Relaxed structures: I4/mcm RbN3(100) on P-4m2 CdZnTe2(100) [zincblende (110)]

3 cells of RbN3(100) on 5 of CdZnTe2(100), with [010] along [001]; the film is strained by +2.0% and +0.4% in the plane and +1.0% along its normal. The learned potential PET-MAD placed the film on the substrate, for up to three pairs of terminations. DFT then relaxed up to 6 Å on each side of the interface, with the rest of the substrate held and the rest of the film rigid, and the same atoms of each slab alone.

The interface (25 Cd, 108 N, 36 Rb, 50 Te and 25 Zn atoms), relaxed in r2SCAN+rVV10:
244
Lattice="0 6.3806 0 -22.1525 0 0 0 0 53.76" pbc="T T F"
Te -17.724 1.645 7.074
Te -13.293 1.645 7.074
Te -8.863 1.645 7.074
Te -4.432 1.645 7.074
Te -0.002 1.645 7.074
Zn -19.941 2.778 7.863
Zn -15.51 2.778 7.863
Zn -11.079 2.778 7.863
Zn -6.649 2.778 7.863
Zn -2.219 2.778 7.863
Cd -17.721 0.088 9.418
Cd -13.29 0.088 9.418
Cd -8.86 0.088 9.418
Cd -4.429 0.088 9.418
Cd 0.002 0.088 9.418
Te -19.938 4.718 9.588
Te -15.507 4.718 9.588
Te -11.077 4.718 9.588
Te -6.646 4.718 9.588
Te -2.216 4.718 9.588
Te -17.722 1.727 11.743
Te -13.291 1.727 11.743
Te -8.861 1.727 11.743
Te -4.431 1.727 11.743
Te 0 1.727 11.743
Zn -19.937 3.19 11.743
Zn -15.507 3.19 11.743
Zn -11.076 3.19 11.743
Zn -6.646 3.19 11.743
Zn -2.215 3.19 11.743
Cd -17.722 0 13.958
Cd -13.291 0 13.958
Cd -8.861 0 13.958
Cd -4.431 0 13.958
Cd 0 0 13.958
Te -19.937 4.653 13.958
Te -15.507 4.653 13.958
Te -11.076 4.653 13.958
Te -6.646 4.653 13.958
Te -2.215 4.653 13.958
Te -17.722 1.727 16.173
Te -13.291 1.727 16.173
Te -8.861 1.727 16.173
Te -4.431 1.727 16.173
Te 0 1.727 16.173
Zn -19.937 3.19 16.173
Zn -15.507 3.19 16.173
Zn -11.076 3.19 16.173
Zn -6.646 3.19 16.173
Zn -2.215 3.19 16.173
Cd -17.722 0 18.389
Cd -13.291 0 18.389
Cd -8.861 0 18.389
Cd -4.431 0 18.389
Cd 0 0 18.389
Te -19.937 4.653 18.389
Te -15.507 4.653 18.389
Te -11.076 4.653 18.389
Te -6.646 4.653 18.389
Te -2.215 4.653 18.389
Te -17.722 1.727 20.604
Te -13.291 1.727 20.604
Te -8.861 1.727 20.604
Te -4.431 1.727 20.604
Te 0 1.727 20.604
Zn -19.937 3.19 20.604
Zn -15.507 3.19 20.604
Zn -11.076 3.19 20.604
Zn -6.646 3.19 20.604
Zn -2.215 3.19 20.604
Cd -17.723 0.035 22.849
Cd -0.004 0.013 22.84
Te -19.931 4.691 22.762
Te -15.5 4.698 22.778
Te -11.09 4.674 22.807
Te -6.626 4.68 22.789
Te -2.231 4.673 22.796
Cd -8.868 6.378 22.823
Cd -13.284 0.046 22.852
Cd -4.422 0.063 22.877
Te -22.102 1.78 25.025
Te -17.735 1.78 25.047
Te -8.908 1.782 25.007
Zn -15.534 3.243 24.971
Zn -6.665 3.198 24.971
Zn -2.178 3.205 24.993
Zn -19.917 3.327 25.011
Te -13.297 1.795 25.06
Zn -11.098 3.301 25.07
Te -4.426 1.73 25.161
Cd -4.425 5.967 27.003
Cd -13.389 6.267 27.061
Cd -8.876 6.344 27.073
Cd -22.109 6.36 27.133
Te -15.533 4.525 27.23
Te -6.768 4.539 27.199
Te -2.084 4.549 27.221
Te -19.882 4.676 27.223
Cd -17.635 6.35 27.156
Te -11.114 4.674 27.322
N -16.908 0.979 29.198
N -13.416 0.729 29.293
N -8.527 1.035 29.266
N -0.498 1.036 29.258
N -4.537 5.863 29.665
N -8.438 0.244 30.137
N -16.457 0.329 30.069
N -0.808 0.299 30.126
N -12.638 0.972 30.141
Rb -17.732 3.688 30.219
Rb -13.882 3.836 30.224
N -19.726 5.929 30.235
Rb -21.358 3.584 30.322
N -4.573 0.387 30.408
Rb -10.037 3.389 30.382
Rb -2.799 3.48 30.443
Rb -6.428 3.493 30.486
N -19.574 0.584 30.746
N -16.008 6.062 30.943
N -11.91 1.254 31.023
N -8.347 5.838 31.005
N -1.118 5.951 30.994
N -4.613 1.294 31.166
N -19.431 1.626 31.294
N -15.673 2.829 32.45
N -12.033 4.43 32.513
N -8.332 2.668 32.646
N -1.001 2.701 32.621
N -4.609 4.422 32.668
N -19.363 4.426 32.81
Rb -13.97 0.412 33.212
Rb -6.522 0.344 33.309
Rb -21.289 0.354 33.285
N -15.691 3.622 33.322
Rb -10.249 0.362 33.415
N -8.343 3.533 33.447
N -12.06 3.602 33.352
N -0.987 3.55 33.438
Rb -2.804 0.378 33.483
Rb -17.632 0.456 33.458
N -4.674 3.572 33.482
N -19.446 3.561 33.598
N -12.083 2.774 34.187
N -15.708 4.415 34.192
N -8.354 4.398 34.243
N -4.738 2.72 34.291
N -0.976 4.4 34.252
N -19.529 2.686 34.386
N -15.488 1.092 35.625
N -8.104 1.092 35.625
N -0.72 1.092 35.625
N -19.743 6.064 35.63
N -12.359 6.064 35.63
N -4.974 6.064 35.63
N -19.457 0.39 36.532
N -15.77 0.394 36.535
N -12.072 0.39 36.532
N -8.386 0.394 36.535
N -4.688 0.39 36.532
N -1.002 0.394 36.535
Rb -17.608 3.577 36.456
Rb -10.224 3.577 36.456
Rb -2.84 3.577 36.456
Rb -21.303 3.579 36.613
Rb -13.919 3.579 36.613
Rb -6.535 3.579 36.613
N -19.171 1.094 37.435
N -11.786 1.094 37.435
N -4.402 1.094 37.435
N -16.051 6.073 37.442
N -8.667 6.073 37.442
N -1.283 6.073 37.442
N -16.051 2.874 38.788
N -8.666 2.874 38.788
N -1.282 2.874 38.788
N -19.18 4.282 38.783
N -11.796 4.282 38.783
N -4.412 4.282 38.783
Rb -21.3 0.387 39.614
Rb -13.916 0.387 39.614
Rb -6.532 0.387 39.614
N -19.462 3.584 39.692
N -15.764 3.58 39.69
N -12.078 3.584 39.692
N -8.38 3.58 39.69
N -4.694 3.584 39.692
N -0.996 3.58 39.69
Rb -17.611 0.388 39.771
Rb -10.227 0.388 39.771
Rb -2.843 0.388 39.771
N -19.743 2.883 40.6
N -12.359 2.883 40.6
N -4.975 2.883 40.6
N -15.478 4.285 40.593
N -8.094 4.285 40.593
N -0.71 4.285 40.593
N -15.488 1.092 41.941
N -8.104 1.092 41.941
N -0.72 1.092 41.941
N -19.743 6.064 41.946
N -12.359 6.064 41.946
N -4.974 6.064 41.946
N -15.643 0.309 42.801
N -8.259 0.309 42.801
N -0.875 0.309 42.801
N -19.581 0.475 42.797
N -12.197 0.475 42.797
N -4.813 0.475 42.797
Rb -17.611 3.583 42.856
Rb -10.227 3.583 42.856
Rb -2.843 3.583 42.856
Rb -21.303 3.58 42.96
Rb -13.919 3.58 42.96
Rb -6.534 3.58 42.96
N -19.422 1.269 43.651
N -12.037 1.269 43.651
N -4.653 1.269 43.651
N -15.798 5.901 43.661
N -8.414 5.901 43.661
N -1.029 5.901 43.661
N -15.81 2.669 45.229
N -8.426 2.669 45.229
N -1.042 2.669 45.229
N -19.416 4.502 45.239
N -12.032 4.502 45.239
N -4.648 4.502 45.239
Rb -21.3 0.394 45.919
Rb -17.606 0.39 45.918
Rb -13.916 0.394 45.919
Rb -10.222 0.39 45.918
Rb -6.532 0.394 45.919
Rb -2.838 0.39 45.918
N -19.443 3.547 45.939
N -12.059 3.547 45.939
N -4.674 3.547 45.939
N -15.777 3.621 45.934
N -8.392 3.621 45.934
N -1.008 3.621 45.934
N -19.472 2.6 46.62
N -12.088 2.6 46.62
N -4.704 2.6 46.62
N -15.741 4.561 46.625
N -8.357 4.561 46.625
N -0.973 4.561 46.625

The strained slab of I4/mcm RbN3(100) alone (108 N and 36 Rb atoms), relaxed in r2SCAN+rVV10:
144
Lattice="0 6.3806 0 -22.1525 0 0 0 0 30.24" pbc="T T F"
N -15.734 1.404 6.619
N -8.362 1.415 6.612
N -0.979 1.409 6.613
N -19.459 5.767 6.613
N -12.091 5.777 6.618
N -4.694 5.775 6.617
N -19.436 0.338 7.289
N -12.057 0.348 7.295
N -4.67 0.347 7.293
N -15.769 0.453 7.297
N -8.389 0.464 7.29
N -1.005 0.458 7.291
Rb -17.603 3.583 7.344
Rb -10.222 3.598 7.342
Rb -2.836 3.592 7.346
Rb -21.297 3.59 7.372
Rb -13.912 3.591 7.382
Rb -6.529 3.596 7.376
N -19.415 1.303 7.981
N -12.024 1.311 7.987
N -4.647 1.311 7.984
N -15.803 5.871 7.989
N -8.416 5.882 7.983
N -1.029 5.876 7.985
N -15.789 2.756 9.62
N -8.402 2.763 9.616
N -1.015 2.759 9.617
N -19.426 4.42 9.618
N -12.036 4.426 9.622
N -4.657 4.426 9.621
Rb -21.299 0.399 10.265
Rb -13.915 0.4 10.266
Rb -6.531 0.402 10.265
Rb -17.61 0.398 10.399
Rb -10.222 0.405 10.399
Rb -2.839 0.403 10.398
N -19.455 3.581 10.444
N -15.761 3.598 10.444
N -12.069 3.585 10.446
N -8.376 3.603 10.442
N -4.686 3.585 10.445
N -0.991 3.6 10.442
N -19.485 2.738 11.266
N -12.101 2.741 11.266
N -4.716 2.741 11.265
N -15.733 4.441 11.265
N -8.349 4.444 11.264
N -0.966 4.442 11.263
N -15.484 1.104 12.637
N -8.1 1.104 12.637
N -0.716 1.104 12.637
N -19.739 6.077 12.642
N -12.355 6.077 12.642
N -4.971 6.077 12.642
N -19.453 0.402 13.544
N -15.767 0.406 13.546
N -12.069 0.402 13.544
N -8.382 0.406 13.546
N -4.685 0.402 13.544
N -0.998 0.406 13.546
Rb -17.604 3.59 13.468
Rb -10.22 3.59 13.468
Rb -2.836 3.59 13.468
Rb -21.299 3.591 13.625
Rb -13.915 3.591 13.625
Rb -6.531 3.591 13.625
N -19.167 1.107 14.447
N -11.783 1.107 14.447
N -4.399 1.107 14.447
N -16.048 6.086 14.454
N -8.663 6.086 14.454
N -1.279 6.086 14.454
N -16.047 2.886 15.8
N -8.663 2.886 15.8
N -1.279 2.886 15.8
N -19.177 4.295 15.795
N -11.792 4.295 15.795
N -4.408 4.295 15.795
Rb -21.296 0.399 16.626
Rb -13.912 0.399 16.626
Rb -6.528 0.399 16.626
N -19.459 3.596 16.704
N -15.761 3.593 16.702
N -12.074 3.596 16.704
N -8.377 3.593 16.702
N -4.69 3.596 16.704
N -0.993 3.593 16.702
Rb -17.607 0.401 16.783
Rb -10.223 0.401 16.783
Rb -2.839 0.401 16.783
N -19.74 2.896 17.612
N -12.355 2.896 17.612
N -4.971 2.896 17.612
N -15.475 4.297 17.605
N -8.091 4.297 17.605
N -0.706 4.297 17.605
N -15.484 1.104 18.953
N -8.1 1.104 18.953
N -0.716 1.104 18.953
N -19.739 6.077 18.958
N -12.355 6.077 18.958
N -4.971 6.077 18.958
N -15.64 0.321 19.813
N -8.256 0.321 19.813
N -0.872 0.321 19.813
N -19.578 0.487 19.809
N -12.193 0.487 19.809
N -4.809 0.487 19.809
Rb -17.608 3.596 19.868
Rb -10.223 3.596 19.868
Rb -2.839 3.596 19.868
Rb -21.299 3.593 19.972
Rb -13.915 3.593 19.972
Rb -6.531 3.593 19.972
N -19.418 1.282 20.663
N -12.034 1.282 20.663
N -4.65 1.282 20.663
N -15.794 5.913 20.672
N -8.41 5.913 20.672
N -1.026 5.913 20.672
N -15.807 2.682 22.241
N -8.423 2.682 22.241
N -1.038 2.682 22.241
N -19.413 4.515 22.251
N -12.028 4.515 22.251
N -4.644 4.515 22.251
Rb -21.297 0.407 22.931
Rb -17.603 0.403 22.93
Rb -13.913 0.407 22.931
Rb -10.219 0.403 22.93
Rb -6.528 0.407 22.931
Rb -2.834 0.403 22.93
N -15.773 3.634 22.946
N -8.389 3.634 22.946
N -1.004 3.634 22.946
N -19.439 3.559 22.95
N -12.055 3.559 22.95
N -4.671 3.559 22.95
N -19.469 2.612 23.632
N -12.085 2.612 23.632
N -4.7 2.612 23.632
N -15.738 4.573 23.637
N -8.353 4.573 23.637
N -0.969 4.573 23.637

The interface (25 Cd, 108 N, 36 Rb, 50 Te and 25 Zn atoms), relaxed in r2SCAN+rVV10:
244
Lattice="0 6.3806 0 -22.1525 0 0 0 0 53.76" pbc="T T F"
Te -19.942 4.465 7.108
Te -15.511 4.465 7.108
Te -11.08 4.465 7.108
Te -6.65 4.465 7.108
Te -2.219 4.465 7.108
Cd -17.726 5.92 7.827
Cd -13.295 5.92 7.827
Cd -8.865 5.92 7.827
Cd -4.434 5.92 7.827
Cd -0.004 5.92 7.827
Zn -19.94 3.23 9.414
Zn -15.509 3.23 9.414
Zn -11.079 3.23 9.414
Zn -6.648 3.23 9.414
Zn -2.218 3.23 9.414
Te -17.725 1.747 9.473
Te -13.294 1.747 9.473
Te -8.864 1.747 9.473
Te -4.434 1.747 9.473
Te -0.003 1.747 9.473
Cd -17.722 0 11.677
Cd -13.291 0 11.677
Cd -8.861 0 11.677
Cd -4.431 0 11.677
Cd 0 0 11.677
Te -19.937 4.653 11.677
Te -15.507 4.653 11.677
Te -11.076 4.653 11.677
Te -6.646 4.653 11.677
Te -2.215 4.653 11.677
Te -17.722 1.727 13.893
Te -13.291 1.727 13.893
Te -8.861 1.727 13.893
Te -4.431 1.727 13.893
Te 0 1.727 13.893
Zn -19.937 3.19 13.893
Zn -15.507 3.19 13.893
Zn -11.076 3.19 13.893
Zn -6.646 3.19 13.893
Zn -2.215 3.19 13.893
Cd -17.722 0 16.108
Cd -13.291 0 16.108
Cd -8.861 0 16.108
Cd -4.431 0 16.108
Cd 0 0 16.108
Te -19.937 4.653 16.108
Te -15.507 4.653 16.108
Te -11.076 4.653 16.108
Te -6.646 4.653 16.108
Te -2.215 4.653 16.108
Te -17.722 1.727 18.323
Te -13.291 1.727 18.323
Te -8.861 1.727 18.323
Te -4.431 1.727 18.323
Te 0 1.727 18.323
Zn -19.937 3.19 18.323
Zn -15.507 3.19 18.323
Zn -11.076 3.19 18.323
Zn -6.646 3.19 18.323
Zn -2.215 3.19 18.323
Cd -17.722 0 20.538
Cd -13.291 0 20.538
Cd -8.861 0 20.538
Cd -4.431 0 20.538
Cd 0 0 20.538
Te -19.937 4.653 20.538
Te -15.507 4.653 20.538
Te -11.076 4.653 20.538
Te -6.646 4.653 20.538
Te -2.215 4.653 20.538
Te -17.7 1.754 22.721
Zn -19.937 3.166 22.722
Zn -15.468 3.204 22.73
Zn -6.657 3.182 22.745
Zn -2.219 3.192 22.743
Te -13.276 1.723 22.776
Te -8.866 1.724 22.771
Te -4.432 1.72 22.767
Te -0.008 1.717 22.758
Zn -11.075 3.203 22.75
Te -19.916 4.671 24.901
Te -11.052 4.731 24.924
Te -6.685 4.677 24.945
Te -15.477 4.797 24.856
Cd -22.113 0.006 24.992
Cd -17.766 0.07 24.956
Te -2.212 4.671 24.96
Cd -4.47 6.372 24.988
Cd -13.217 0.114 25.106
Cd -8.856 0.099 25.071
Zn -15.497 2.91 26.6
Zn -2.199 2.753 26.744
Zn -6.647 3.115 27.04
Zn -19.879 3.176 27.04
Zn -11.028 3.23 27.06
Te -17.682 1.678 27.213
Te -22.061 1.646 27.25
Te -4.469 1.603 27.273
Te -13.27 1.821 27.324
Te -8.881 1.712 27.354
N -10.788 4.401 28.732
N -20.038 4.273 28.837
N -6.48 4.182 28.882
N -10.18 4.373 29.738
N -13.772 4.848 29.744
N -2.211 2.974 29.818
N -20.372 3.73 29.832
N -6.257 3.568 29.866
N -17.129 3.066 30.144
Rb -7.644 0.24 30.239
Rb -11.582 0.642 30.215
Rb -15.223 0.879 30.315
Rb -18.85 0.703 30.378
N -13.511 3.924 30.403
Rb -0.365 0.729 30.538
N -2.182 3.935 30.478
Rb -3.978 0.738 30.602
N -17.04 4.091 30.69
N -20.698 3.204 30.829
N -9.607 4.433 30.764
N -6.039 2.968 30.85
N -13.244 2.98 31.078
N -2.157 4.906 31.162
N -16.962 5.124 31.27
N -9.508 1.36 32.423
N -5.986 6.132 32.61
N -20.659 6.247 32.631
N -13.188 6.243 32.631
N -16.991 1.555 32.784
N -2.122 1.61 32.755
Rb -11.438 3.812 33.233
N -9.529 0.576 33.304
Rb -7.828 3.754 33.304
Rb -18.794 3.894 33.274
Rb -4.076 3.874 33.277
N -5.927 0.626 33.397
N -20.657 0.723 33.441
Rb -15.104 3.925 33.398
Rb -0.318 3.942 33.441
N -13.199 0.699 33.457
N -2.196 0.727 33.531
N -17.016 0.689 33.576
N -5.865 1.502 34.18
N -20.658 1.579 34.248
N -9.546 6.171 34.181
N -13.213 1.54 34.283
N -2.27 6.221 34.3
N -17.042 6.194 34.366
N -17.255 3.175 35.621
N -9.871 3.175 35.621
N -2.487 3.175 35.621
N -20.385 4.583 35.616
N -13 4.583 35.616
N -5.616 4.583 35.616
Rb -15.12 0.688 36.447
Rb -7.736 0.688 36.447
Rb -0.352 0.688 36.447
N -20.667 3.885 36.526
N -16.969 3.881 36.523
N -13.282 3.885 36.526
N -9.585 3.881 36.523
N -5.898 3.885 36.526
N -2.201 3.881 36.523
Rb -18.816 0.689 36.604
Rb -11.431 0.689 36.604
Rb -4.047 0.689 36.604
N -20.948 3.184 37.433
N -13.564 3.184 37.433
N -6.179 3.184 37.433
N -16.683 4.585 37.426
N -9.299 4.585 37.426
N -1.915 4.585 37.426
N -16.692 1.393 38.774
N -9.308 1.393 38.774
N -1.924 1.393 38.774
N -20.947 6.365 38.779
N -13.563 6.365 38.779
N -6.179 6.365 38.779
Rb -18.812 3.878 39.605
Rb -11.428 3.878 39.605
Rb -4.044 3.878 39.605
N -20.661 0.691 39.681
N -16.974 0.695 39.683
N -13.277 0.691 39.681
N -9.59 0.695 39.683
N -5.893 0.691 39.681
N -2.206 0.695 39.683
Rb -15.123 3.88 39.762
Rb -7.739 3.88 39.762
Rb -0.355 3.88 39.762
N -20.375 1.395 40.584
N -12.991 1.395 40.584
N -5.607 1.395 40.584
N -17.256 6.374 40.591
N -9.872 6.374 40.591
N -2.487 6.374 40.591
N -17.255 3.175 41.937
N -9.871 3.175 41.937
N -2.487 3.175 41.937
N -20.385 4.583 41.932
N -13 4.583 41.932
N -5.616 4.583 41.932
Rb -15.123 0.694 42.847
Rb -7.739 0.694 42.847
Rb -0.355 0.694 42.847
N -20.54 3.8 42.792
N -13.156 3.8 42.792
N -5.772 3.8 42.792
N -17.093 3.966 42.788
N -9.709 3.966 42.788
N -2.325 3.966 42.788
Rb -18.815 0.691 42.951
Rb -11.431 0.691 42.951
Rb -4.047 0.691 42.951
N -16.934 4.76 43.642
N -9.55 4.76 43.642
N -2.166 4.76 43.642
N -20.694 3.011 43.652
N -13.31 3.011 43.652
N -5.926 3.011 43.652
N -16.928 1.613 45.23
N -9.544 1.613 45.23
N -2.16 1.613 45.23
N -20.707 6.161 45.22
N -13.323 6.161 45.22
N -5.939 6.161 45.22
N -20.673 0.732 45.925
N -16.955 0.657 45.929
N -13.289 0.732 45.925
N -9.571 0.657 45.929
N -5.905 0.732 45.925
N -2.187 0.657 45.929
Rb -18.813 3.886 45.91
Rb -15.119 3.882 45.909
Rb -11.429 3.886 45.91
Rb -7.735 3.882 45.909
Rb -4.044 3.886 45.91
Rb -0.35 3.882 45.909
N -20.638 1.671 46.616
N -13.254 1.671 46.616
N -5.869 1.671 46.616
N -16.985 6.091 46.611
N -9.601 6.091 46.611
N -2.216 6.091 46.611
